Relaxed structures from a DFT study of the Σ17 (410)[001] symmetric tilt grain boundary in fcc Rh

They can include metastable forms and reference structures, such as a clean host or a free molecule. Learned potentials proposed many of the starting structures, and made any amorphous part.

One form of the boundary (Rh54), relaxed in r2SCAN:
{"group": "Cmc2_1", "cell": {"a": 3.801, "b": 15.67, "c": 25.556}, "sites": [["Rh", "4a", 0, 0.0098, 0.6339], ["Rh", "4a", 0, 0.017, 0.9019], ["Rh", "4a", 0, 0.0429, 0.2685], ["Rh", "4a", 0, 0.0707, 0.4916], ["Rh", "4a", 0, 0.0774, 0.0452], ["Rh", "4a", 0, 0.102, 0.72], ["Rh", "4a", 0, 0.114, 0.8146], ["Rh", "4a", 0, 0.1356, 0.3472], ["Rh", "4a", 0, 0.1402, 0.1905], ["Rh", "4a", 0, 0.1586, 0.5823], ["Rh", "4a", 0, 0.1641, 0.9548], ["Rh", "4a", 0, 0.2185, 0.437], ["Rh", "4a", 0, 0.2245, 0.1002], ["Rh", "4a", 0, 0.2483, 0.675], ["Rh", "4a", 0, 0.2541, 0.8647], ["Rh", "4a", 0, 0.2887, 0.2571], ["Rh", "4a", 0, 0.3051, 0.5286], ["Rh", "4a", 0, 0.3114, 0.0081], ["Rh", "4a", 0, 0.3394, 0.7695], ["Rh", "4a", 0, 0.3636, 0.3827], ["Rh", "4a", 0, 0.3695, 0.1535], ["Rh", "4a", 0, 0.3929, 0.6171], ["Rh", "4a", 0, 0.4, 0.9195], ["Rh", "4a", 0, 0.4521, 0.474], ["Rh", "4a", 0, 0.4587, 0.0627], ["Rh", "4a", 0, 0.4838, 0.7042], ["Rh", "4a", 0, 0.491, 0.8317]]}

One form of the boundary (Rh52), relaxed in r2SCAN:
{"group": "Cmc2_1", "cell": {"a": 3.801, "b": 15.67, "c": 24.647}, "sites": [["Rh", "4a", 0, 0.0266, 0.2672], ["Rh", "4a", 0, 0.0338, 0.9173], ["Rh", "4a", 0, 0.0509, 0.5109], ["Rh", "4a", 0, 0.0563, 0.6742], ["Rh", "4a", 0, 0.0965, 0.0772], ["Rh", "4a", 0, 0.1137, 0.3608], ["Rh", "4a", 0, 0.1217, 0.823], ["Rh", "4a", 0, 0.148, 0.5922], ["Rh", "4a", 0, 0.172, 0.2106], ["Rh", "4a", 0, 0.1788, 0.9728], ["Rh", "4a", 0, 0.2004, 0.4525], ["Rh", "4a", 0, 0.2089, 0.7303], ["Rh", "4a", 0, 0.2608, 0.3053], ["Rh", "4a", 0, 0.2681, 0.8792], ["Rh", "4a", 0, 0.2921, 0.5418], ["Rh", "4a", 0, 0.3064, 0.6399], ["Rh", "4a", 0, 0.3169, 0.1574], ["Rh", "4a", 0, 0.3256, 0.0254], ["Rh", "4a", 0, 0.3492, 0.3987], ["Rh", "4a", 0, 0.3556, 0.7855], ["Rh", "4a", 0, 0.4084, 0.2488], ["Rh", "4a", 0, 0.4169, 0.9348], ["Rh", "4a", 0, 0.4389, 0.4954], ["Rh", "4a", 0, 0.4459, 0.6921], ["Rh", "4a", 0, 0.4699, 0.0936], ["Rh", "4a", 0, 0.4964, 0.3416]]}

One form of the boundary (Rh106), relaxed in r2SCAN:
106
Lattice="7.6012 0 0 1.9003 7.8352 0 0 0 25.0323" pbc="T T T"
Rh 1.892 7.545 0.145
Rh 5.703 7.549 0.161
Rh 3.8 5.719 0.631
Rh 7.595 5.723 0.632
Rh 1.897 3.874 1.097
Rh 5.697 3.874 1.095
Rh 3.798 2.013 1.551
Rh 7.598 2.02 1.57
Rh 1.897 0.205 1.998
Rh 5.696 0.187 2.042
Rh 1.895 6.182 2.474
Rh 5.701 6.185 2.478
Rh 3.798 4.329 2.929
Rh 7.6 4.353 2.894
Rh 1.94 2.489 3.415
Rh 5.655 2.499 3.41
Rh 3.799 0.64 3.92
Rh 7.596 0.61 3.879
Rh 3.801 6.658 4.237
Rh 7.596 6.64 4.355
Rh 1.906 4.798 4.774
Rh 5.692 4.792 4.78
Rh 7.605 2.947 5.042
Rh 3.782 2.961 5.297
Rh 1.916 1.03 5.733
Rh 5.69 1.083 5.698
Rh 3.799 5.484 6.444
Rh 1.837 7.202 6.367
Rh 5.764 7.195 6.364
Rh 7.604 5.191 6.541
Rh 1.352 2.962 7.163
Rh 6.275 2.975 7.173
Rh 3.811 3.378 7.843
Rh 1.957 5.326 8.204
Rh 5.646 5.327 8.209
Rh 3.798 7.291 8.315
Rh 7.605 7.169 8.39
Rh 7.587 1.271 8.82
Rh 3.82 1.11 8.937
Rh 1.906 3.027 9.589
Rh 5.698 3.033 9.597
Rh 3.796 4.922 10.017
Rh 7.609 4.902 9.951
Rh 1.905 6.781 10.335
Rh 5.703 6.728 10.389
Rh 1.901 0.715 10.781
Rh 5.709 0.714 10.788
Rh 3.802 2.565 11.307
Rh 7.605 2.593 11.296
Rh 5.712 4.439 11.814
Rh 1.895 4.451 11.806
Rh 3.796 6.291 12.244
Rh 7.612 6.283 12.218
Rh 3.798 0.286 12.678
Rh 7.61 0.291 12.661
Rh 1.907 2.113 13.148
Rh 5.701 2.116 13.147
Rh 3.804 3.961 13.611
Rh 7.604 3.962 13.614
Rh 1.904 5.815 14.086
Rh 5.704 5.822 14.067
Rh 7.605 7.63 14.514
Rh 3.805 7.648 14.558
Rh 3.801 1.65 14.994
Rh 7.606 1.654 14.99
Rh 1.902 3.483 15.41
Rh 5.704 3.506 15.445
Rh 3.846 5.336 15.926
Rh 7.561 5.346 15.931
Rh 1.906 7.225 16.395
Rh 5.702 7.195 16.436
Rh 5.701 1.177 16.753
Rh 1.905 1.195 16.871
Rh 3.809 3.043 17.296
Rh 7.596 3.037 17.29
Rh 1.896 4.889 17.558
Rh 5.72 4.874 17.813
Rh 3.812 6.752 18.214
Rh 7.586 6.805 18.249
Rh 3.737 0.641 18.88
Rh 7.664 0.634 18.883
Rh 5.702 2.351 18.96
Rh 1.898 2.644 19.057
Rh 3.226 4.86 19.689
Rh 8.15 4.873 19.679
Rh 5.691 4.457 20.359
Rh 3.856 2.508 20.725
Rh 7.545 2.51 20.721
Rh 5.704 0.545 20.831
Rh 1.897 0.666 20.906
Rh 1.915 6.564 21.336
Rh 5.681 6.725 21.453
Rh 3.804 4.802 22.113
Rh 7.596 4.808 22.105
Rh 1.893 2.934 22.467
Rh 5.705 2.913 22.533
Rh 3.799 1.108 22.906
Rh 7.596 1.054 22.851
Rh 3.793 7.121 23.304
Rh 7.6 7.12 23.298
Rh 1.896 5.243 23.812
Rh 5.699 5.271 23.823
Rh 3.789 3.396 24.33
Rh 7.607 3.384 24.322
Rh 1.889 1.552 24.734
Rh 5.705 1.544 24.76

One form of the boundary (Rh54), relaxed in r2SCAN:
{"group": "Cmcm", "cell": {"a": 3.801, "b": 15.67, "c": 25.647}, "sites": [["Rh", "4a", 0, 0, 0], ["Rh", "4c", 0, 0.0306, 0.75], ["Rh", "4c", 0, 0.3508, 0.25], ["Rh", "8f", 0, 0.0584, 0.1423], ["Rh", "8f", 0, 0.0885, 0.5906], ["Rh", "8f", 0, 0.1471, 0.0539], ["Rh", "8f", 0, 0.1759, 0.6818], ["Rh", "8f", 0, 0.2034, 0.1986], ["Rh", "8f", 0, 0.2348, 0.535], ["Rh", "8f", 0, 0.2946, 0.1083], ["Rh", "8f", 0, 0.3198, 0.6251], ["Rh", "8f", 0, 0.3827, 0.0187], ["Rh", "8f", 0, 0.4142, 0.7058], ["Rh", "8f", 0, 0.4392, 0.1628], ["Rh", "8f", 0, 0.47, 0.5716]]}

One form of the boundary (Rh106), relaxed in r2SCAN:
106
Lattice="7.6012 0 0 1.9003 7.8352 0 0 0 25.0779" pbc="T T T"
Rh 3.784 7.16 0.108
Rh 7.619 7.159 0.105
Rh 1.899 5.317 0.596
Rh 5.702 5.326 0.588
Rh 7.598 3.493 1.039
Rh 3.804 3.468 1.058
Rh 1.907 1.626 1.513
Rh 5.696 1.644 1.516
Rh 5.707 7.658 1.92
Rh 1.895 7.659 1.954
Rh 3.805 5.759 2.405
Rh 7.595 5.773 2.404
Rh 1.92 3.899 2.925
Rh 5.681 3.91 2.937
Rh 7.601 2.199 3.294
Rh 3.803 2.113 3.416
Rh 2.009 0.198 3.825
Rh 5.582 0.198 3.843
Rh 1.903 6.168 4.058
Rh 5.695 6.196 4.074
Rh 7.61 4.474 5.102
Rh 7.603 0.682 5.249
Rh 1.889 2.495 5.245
Rh 5.711 2.501 5.245
Rh 3.785 4.406 5.193
Rh 1.888 6.101 6.405
Rh 5.707 6.121 6.4
Rh 2.025 0.155 6.633
Rh 5.571 0.158 6.625
Rh 3.801 2.087 7.058
Rh 7.602 2.2 7.185
Rh 1.922 3.87 7.58
Rh 5.679 3.876 7.573
Rh 3.802 5.725 8.063
Rh 7.597 5.738 8.077
Rh 1.894 7.624 8.506
Rh 5.706 7.623 8.549
Rh 1.905 1.587 8.956
Rh 5.697 1.604 8.957
Rh 3.804 3.432 9.423
Rh 7.598 3.459 9.446
Rh 1.902 5.29 9.885
Rh 5.699 5.298 9.893
Rh 3.783 7.124 10.363
Rh 7.619 7.124 10.372
Rh 3.802 1.136 10.83
Rh 7.6 1.145 10.815
Rh 1.898 2.98 11.238
Rh 5.703 2.993 11.268
Rh 3.798 4.808 11.747
Rh 7.603 4.822 11.775
Rh 1.904 6.653 12.198
Rh 5.697 6.663 12.185
Rh 1.883 0.676 12.644
Rh 5.718 0.675 12.647
Rh 3.8 2.509 13.127
Rh 7.602 2.519 13.135
Rh 1.903 4.343 13.578
Rh 5.697 4.367 13.597
Rh 3.806 6.192 14.055
Rh 7.595 6.209 14.052
Rh 3.795 0.178 14.459
Rh 7.607 0.176 14.493
Rh 1.907 2.063 14.943
Rh 5.696 2.077 14.944
Rh 3.82 3.925 15.476
Rh 7.582 3.936 15.464
Rh 1.901 5.636 15.833
Rh 5.699 5.722 15.955
Rh 3.92 7.637 16.382
Rh 7.493 7.637 16.364
Rh 3.807 1.639 16.613
Rh 7.598 1.667 16.597
Rh 1.892 3.361 17.641
Rh 5.716 3.43 17.732
Rh 3.791 5.335 17.783
Rh 7.613 5.341 17.784
Rh 1.899 7.153 17.788
Rh 3.794 1.714 18.938
Rh 7.613 1.734 18.944
Rh 3.93 7.677 19.164
Rh 7.477 7.68 19.172
Rh 5.7 5.748 19.597
Rh 1.9 5.636 19.724
Rh 3.822 3.959 20.112
Rh 7.579 3.965 20.119
Rh 1.905 2.097 20.616
Rh 5.699 2.11 20.602
Rh 7.608 0.212 21.045
Rh 3.795 0.213 21.088
Rh 3.804 6.231 21.496
Rh 7.597 6.248 21.495
Rh 1.904 4.376 21.985
Rh 5.697 4.403 21.962
Rh 3.803 2.537 22.432
Rh 7.6 2.545 22.424
Rh 1.883 0.711 22.911
Rh 5.718 0.711 22.902
Rh 1.902 6.69 23.354
Rh 5.699 6.699 23.369
Rh 3.799 4.842 23.807
Rh 7.603 4.856 23.777
Rh 1.898 3.013 24.314
Rh 5.704 3.028 24.286
Rh 3.804 1.173 24.723
Rh 7.598 1.182 24.737

The cleaved cell (Rh54), relaxed in r2SCAN:
54
Lattice="3.8006 0 0 1.9003 7.8352 0 0 0 38.5557" pbc="T T F"
Rh 1.901 6.198 7.048
Rh 1.901 0.158 7.465
Rh 3.802 1.977 7.893
Rh 1.901 3.862 8.296
Rh 3.802 5.677 8.714
Rh 1.901 7.555 9.228
Rh 1.901 1.59 9.669
Rh 3.802 3.413 10.101
Rh 1.901 5.244 10.572
Rh 3.802 7.086 11.055
Rh 3.802 1.103 11.503
Rh 1.901 2.943 11.954
Rh 3.802 4.765 12.45
Rh 1.901 6.607 12.871
Rh 1.901 0.635 13.329
Rh 3.802 2.482 13.843
Rh 1.901 4.314 14.29
Rh 3.802 6.148 14.722
Rh 3.802 0.146 15.146
Rh 1.901 2.034 15.642
Rh 3.802 3.887 16.209
Rh 1.901 5.635 16.594
Rh 3.802 7.583 16.94
Rh 3.802 1.59 17.351
Rh 1.901 3.315 18.301
Rh 3.802 5.311 18.607
Rh 1.901 7.16 18.591
Rh 3.802 1.799 19.766
Rh 3.802 7.714 20.202
Rh 1.901 5.724 20.604
Rh 3.802 3.994 21.045
Rh 1.901 2.147 21.514
Rh 3.802 0.275 21.994
Rh 3.802 6.28 22.446
Rh 1.901 4.419 22.9
Rh 3.802 2.58 23.354
Rh 1.901 0.762 23.836
Rh 1.901 6.743 24.287
Rh 3.802 4.89 24.711
Rh 1.901 3.046 25.223
Rh 3.802 1.201 25.677
Rh 3.802 7.197 26.116
Rh 1.901 5.365 26.588
Rh 3.802 3.517 27.049
Rh 1.901 1.67 27.506
Rh 1.901 7.668 27.983
Rh 3.802 5.834 28.448
Rh 1.901 4.011 28.88
Rh 3.802 2.143 29.331
Rh 1.901 0.264 29.84
Rh 1.901 6.281 30.256
Rh 3.802 4.402 30.657
Rh 1.901 2.58 31.091
Rh 3.802 0.781 31.508
